Relaxed crystal structures

Ti2Fe3Si (P63/mmc), relaxed in PBEsol:
{"group": "P6_3/mmc", "cell": {"a": 4.736, "c": 7.589}, "sites": [["Ti", "4f", "1/3", "2/3", 0.064], ["Si", "2a", 0, 0, 0], ["Fe", "6h", 0.8284, 0.6568, 0.25]]}

Ti2VFe3 (P63/mmc), relaxed in PBEsol:
{"group": "P6_3/mmc", "cell": {"a": 4.81, "c": 7.471}, "sites": [["Ti", "4f", "1/3", "2/3", 0.0607], ["V", "2a", 0, 0, 0], ["Fe", "6h", 0.827, 0.654, 0.25]]}

Ti2MnFe3 (R-3m), relaxed in r2SCAN:
{"group": "R-3m", "cell": {"a": 4.806, "c": 12.108}, "sites": [["Ti", "6c", 0, 0, 0.3755], ["Mn", "3a", 0, 0, 0], ["Fe", "9d", 0.5, 0, 0.5]]}

Ti2Mn3Fe (R-3m), relaxed in r2SCAN:
{"group": "R-3m", "cell": {"a": 4.867, "c": 11.623}, "sites": [["Ti", "6c", 0, 0, 0.375], ["Fe", "3a", 0, 0, 0], ["Mn", "9d", 0.5, 0, 0.5]]}

Ti2Mn3Co (R-3m), relaxed in r2SCAN:
{"group": "R-3m", "cell": {"a": 5.04, "c": 11.571}, "sites": [["Ti", "6c", 0, 0, 0.3756], ["Co", "3a", 0, 0, 0], ["Mn", "9d", 0.5, 0, 0.5]]}

Ti2Fe3Al (R-3m), relaxed in PBEsol:
{"group": "R-3m", "cell": {"a": 4.755, "c": 11.792}, "sites": [["Ti", "6c", 0, 0, 0.3786], ["Al", "3a", 0, 0, 0], ["Fe", "9d", 0.5, 0, 0.5]]}

Ti2Mn3Co (P63/mmc), relaxed in r2SCAN:
{"group": "P6_3/mmc", "cell": {"a": 5.055, "c": 7.724}, "sites": [["Ti", "4f", "1/3", "2/3", 0.063], ["Co", "2a", 0, 0, 0], ["Mn", "6h", 0.8327, 0.6654, 0.25]]}

Ti2Mn3Si (R-3m), relaxed in r2SCAN:
{"group": "R-3m", "cell": {"a": 4.832, "c": 12.036}, "sites": [["Ti", "6c", 0, 0, 0.3754], ["Si", "3a", 0, 0, 0], ["Mn", "9d", 0.5, 0, 0.5]]}

Ti4Mn5FeSi2 (P2/m), relaxed in r2SCAN:
{"group": "P2/m", "cell": {"a": 8.503, "b": 4.968, "c": 4.799, "beta": 126.1}, "sites": [["Ti", "2m", 0.3748, 0, 0.1273], ["Ti", "2n", 0.8753, 0.5, 0.1214], ["Si", "1a", 0, 0, 0], ["Si", "1e", 0.5, 0.5, 0], ["Fe", "1c", 0, 0, 0.5], ["Mn", "1h", 0.5, 0.5, 0.5], ["Mn", "4o", 0.2477, 0.2496, 0.5039]]}
